Relaxed crystal structures

BaAg4Ga2 (I4/mmm), relaxed in r2SCAN:
{"group": "I4/mmm", "cell": {"a": 7.204, "c": 5.603}, "sites": [["Ba", "2a", 0, 0, 0], ["Ga", "4d", 0, 0.5, 0.25], ["Ag", "8h", 0.3067, 0.3067, 0]]}
